Relaxed structures: R-3m RbNdSe2(10-14) on I41/amd HfSiO4(101)

2 cells of RbNdSe2(10-14) on 3 of HfSiO4(101), with [1-210] along [10-1]; the film is strained by +4.9% and +2.0% in the plane and −1.1% along its normal. The learned potential PET-MAD placed the film on the substrate, for up to three pairs of terminations. DFT then relaxed up to 6 Å on each side of the interface, with the rest of the substrate held and the rest of the film rigid, and the same atoms of each slab alone.

The interface (30 Hf, 12 Nd, 120 O, 12 Rb, 24 Se and 30 Si atoms), relaxed in r2SCAN+rVV10:
228
Lattice="7.1246 5.2712 0 -9.4122 5.2712 0 0 0 53.76" pbc="T T F"
O -0.031 1.599 7.283
O -7.893 4.772 7.282
O -2.381 4.772 7.282
O 3.131 4.772 7.282
O -3.931 6.87 7.283
O 1.581 6.87 7.283
Hf -1.011 3.33 7.452
Hf 4.501 3.33 7.452
Hf 0.602 8.601 7.452
O -2.636 2.126 7.742
O -6.535 7.397 7.742
O -1.023 7.397 7.742
Si 0.278 0.205 8.023
Si -3.622 5.476 8.023
Si 1.891 5.476 8.023
O -4.963 4.485 8.1
O 0.549 4.485 8.1
O 6.062 4.485 8.1
Si -2.558 2.187 9.32
Si 2.955 2.187 9.32
Si -0.945 7.458 9.32
O -1.223 3.175 9.466
O 4.289 3.175 9.466
O 0.389 8.446 9.466
O 0.404 0.3 9.702
O -3.496 5.571 9.702
O 2.016 5.571 9.702
O -3.824 2.768 10.13
O 1.688 2.768 10.13
O -6.275 6.077 10.13
O -0.763 6.077 10.13
O 4.75 6.077 10.13
O -2.212 8.039 10.13
Hf -5.207 4.306 10.417
Hf 0.305 4.306 10.417
Hf 5.818 4.306 10.417
Hf 1.39 1.03 11.491
Hf -2.51 6.301 11.491
Hf 3.002 6.301 11.491
O -0.039 2.537 11.84
O -6.998 4.492 11.84
O -1.486 4.492 11.84
O 4.026 4.492 11.84
O -3.939 7.808 11.84
O 1.573 7.808 11.84
O -4.246 5.015 12.104
O 1.267 5.015 12.104
O 6.779 5.015 12.104
O -2.654 2.115 12.594
O 2.858 2.115 12.594
Si -1.35 3.079 12.614
Si 4.162 3.079 12.614
O -1.042 7.386 12.594
Si 0.262 8.351 12.614
O 1.097 0.812 13.736
Si -4.106 5.118 13.716
Si 1.406 5.118 13.716
Si 6.918 5.118 13.716
O -2.802 6.083 13.736
O 2.71 6.083 13.736
O -1.211 3.182 14.227
O 4.301 3.182 14.227
O 0.401 8.454 14.227
O -3.967 3.712 14.513
O 1.545 3.712 14.513
O -5.41 5.663 14.513
O 0.102 5.663 14.513
O 5.614 5.663 14.513
O -2.355 8.983 14.513
Hf -2.963 1.886 14.819
Hf 2.55 1.886 14.819
Hf -1.35 7.157 14.819
Hf -5.719 3.926 15.922
Hf -0.207 3.926 15.922
Hf 5.306 3.926 15.922
O 0.798 2.1 16.228
O -7.171 5.42 16.228
O -1.659 5.42 16.228
O 3.854 5.42 16.228
O -3.102 7.371 16.228
O 2.41 7.371 16.228
O -1.958 2.63 16.515
O 3.554 2.63 16.515
O -0.346 7.901 16.515
Si 0.937 0.693 17.025
O -4.267 5 17.005
O 1.246 5 17.005
O 6.758 5 17.005
Si -2.963 5.965 17.025
Si 2.55 5.965 17.025
Si -1.819 2.733 18.128
Si 3.693 2.733 18.128
O -6.027 3.697 18.147
O -0.515 3.697 18.147
O 4.997 3.697 18.147
Si -0.207 8.004 18.128
O 1.077 0.796 18.638
O -2.823 6.068 18.638
O 2.689 6.068 18.638
O -1.68 1.326 18.924
O -3.123 3.277 18.924
O 2.389 3.277 18.924
O -5.58 6.598 18.924
O -0.067 6.598 18.924
O -1.51 8.548 18.924
Hf -4.575 4.772 19.231
Hf 0.937 4.772 19.231
Hf 6.449 4.772 19.231
Hf 2.081 1.54 20.334
Hf -1.819 6.811 20.334
Hf 3.693 6.811 20.334
O -4.883 3.034 20.64
O 0.629 3.034 20.64
O -6.327 4.985 20.64
O -0.814 4.985 20.64
O 4.698 4.985 20.64
O -3.271 8.305 20.64
O 0.329 0.244 20.926
O -3.571 5.515 20.926
O 1.942 5.515 20.926
O -1.979 2.614 21.417
O 3.533 2.614 21.417
Si -6.187 3.579 21.436
Si -0.675 3.579 21.436
Si 4.837 3.579 21.436
O -0.367 7.885 21.417
Si 0.469 0.347 22.539
Si -3.431 5.618 22.539
Si 2.081 5.618 22.539
O 1.773 1.312 22.559
O -2.127 6.583 22.559
O 3.385 6.583 22.559
O -4.432 8.95 23.043
O -6.048 3.675 23.055
O -0.539 3.68 23.055
O -0.854 0.881 23.305
O -3.296 4.203 23.327
O 2.214 4.204 23.315
O 0.759 6.149 23.321
O -4.75 6.159 23.304
O -1.683 9.472 23.311
Hf -6.178 7.66 23.639
Hf -2.277 2.392 23.674
Hf -0.663 7.658 23.668
Hf 0.448 4.416 24.74
Hf 5.968 4.417 24.703
Hf -5.039 4.41 24.752
O -3.983 2.617 25.117
O 1.518 2.636 25.065
O -6.478 5.925 25.056
O -0.974 5.927 25.107
O 4.568 5.931 25.089
O -2.394 7.907 25.084
O 4.238 3.195 25.335
O -1.208 3.087 25.389
O 0.395 8.356 25.39
O 0.326 0.259 25.687
O 1.943 5.536 25.744
O -3.617 5.563 25.711
Si 1.636 1.22 25.829
Si -2.289 6.493 25.889
Si 3.281 6.478 25.914
Si -1.206 3.181 27.047
Si 4.308 3.204 26.965
Si 0.481 8.467 27.026
O 0.139 4.149 27.132
O -5.348 4.197 27.09
O 5.62 4.176 27.126
O 1.685 1.3 27.446
O 3.382 6.466 27.534
O -2.259 6.571 27.495
O -2.542 3.849 27.598
O -5.023 7.024 27.611
O -0.827 9.088 27.687
O -1.001 1.753 27.811
O 3.02 3.807 27.751
Hf -9.304 5.219 27.806
Hf -3.845 5.346 27.915
Hf 1.614 5.347 27.863
O 0.722 7.112 27.865
Nd 2.511 2.184 29.451
Nd 4.704 6.426 29.768
Rb -1.386 6.879 30.122
Se -9.04 5.406 30.347
Se 1.938 5.116 30.417
Se -4.614 6.152 30.395
Rb -5.697 3.225 30.642
Se -2.186 3.661 30.679
Se 4.858 5.505 32.864
Se 1.407 2.7 33.247
Nd -1.584 3.079 33.451
Rb -4.502 7.013 33.514
Rb -1.04 9.774 33.532
Nd 1.97 5.566 33.571
Se -0.984 6.111 33.621
Se -4.686 3.325 33.733
Se -1.583 3.044 36.43
Se 1.979 5.679 36.43
Rb 1.826 2.105 36.613
Nd -4.657 3.42 36.612
Rb 5.389 4.74 36.613
Nd -1.094 6.055 36.612
Se -4.171 6.431 36.796
Se -0.609 9.066 36.796
Se -4.62 3.422 39.572
Se -1.057 6.058 39.572
Rb -1.21 2.483 39.755
Rb 2.352 5.119 39.755
Nd -4.13 6.434 39.754
Nd -0.568 9.069 39.754
Se -7.208 6.809 39.938
Se -3.645 9.445 39.938
Se -4.187 6.484 42.804
Se -0.624 9.119 42.804
Se -0.833 1.951 43.039
Rb -4.307 2.926 42.953
Se 2.729 4.586 43.039
Rb -0.745 5.561 42.953
Nd -7.204 6.833 42.978
Nd -3.642 9.469 42.978
Nd -0.966 2.124 45.931
Nd 2.596 4.76 45.931
Se 2.078 1.731 45.96
Se 5.64 4.367 45.96
Rb -3.831 5.992 46.233
Rb -0.268 8.628 46.233
Se -3.895 2.36 46.28
Se -0.332 4.996 46.28

The strained slab of R-3m RbNdSe2(10-14) alone (12 Nd, 12 Rb and 24 Se atoms), relaxed in r2SCAN+rVV10:
48
Lattice="7.1246 5.2712 0 -9.4122 5.2712 0 0 0 30.24" pbc="T T F"
Rb -5.011 3.978 7.103
Se -8.55 5.034 7.125
Rb -1.448 6.613 7.103
Se -4.987 7.67 7.125
Se -1.509 2.97 7.432
Se 2.053 5.605 7.432
Nd 1.513 2.609 7.503
Nd 5.075 5.245 7.502
Se 1.393 2.772 10.325
Se 4.955 5.408 10.325
Nd -1.632 3.136 10.384
Nd 1.93 5.771 10.384
Rb -4.51 7.028 10.4
Rb -0.951 9.662 10.399
Se -4.623 3.451 10.556
Se -1.061 6.087 10.556
Se -1.603 3.123 13.368
Se 1.959 5.759 13.368
Nd -4.676 3.499 13.55
Nd -1.114 6.135 13.55
Rb 1.807 2.184 13.551
Rb 5.369 4.82 13.551
Se -4.191 6.51 13.734
Se -0.629 9.146 13.734
Se -4.639 3.502 16.509
Se -1.077 6.137 16.509
Rb -1.229 2.563 16.693
Rb 2.333 5.198 16.693
Nd -4.15 6.513 16.692
Nd -0.588 9.149 16.692
Se 2.185 1.618 16.876
Se 5.747 4.253 16.876
Se -4.206 6.563 19.742
Se -0.644 9.198 19.742
Nd 2.188 1.641 19.916
Rb -4.327 3.005 19.891
Nd 5.751 4.277 19.916
Rb -0.764 5.641 19.891
Se -0.852 2.03 19.977
Se 2.71 4.666 19.977
Se 2.059 1.81 22.898
Nd -0.985 2.204 22.869
Se 5.621 4.446 22.898
Nd 2.577 4.84 22.869
Se -3.914 2.439 23.217
Se -0.352 5.075 23.217
Rb -3.85 6.072 23.171
Rb -0.288 8.708 23.171
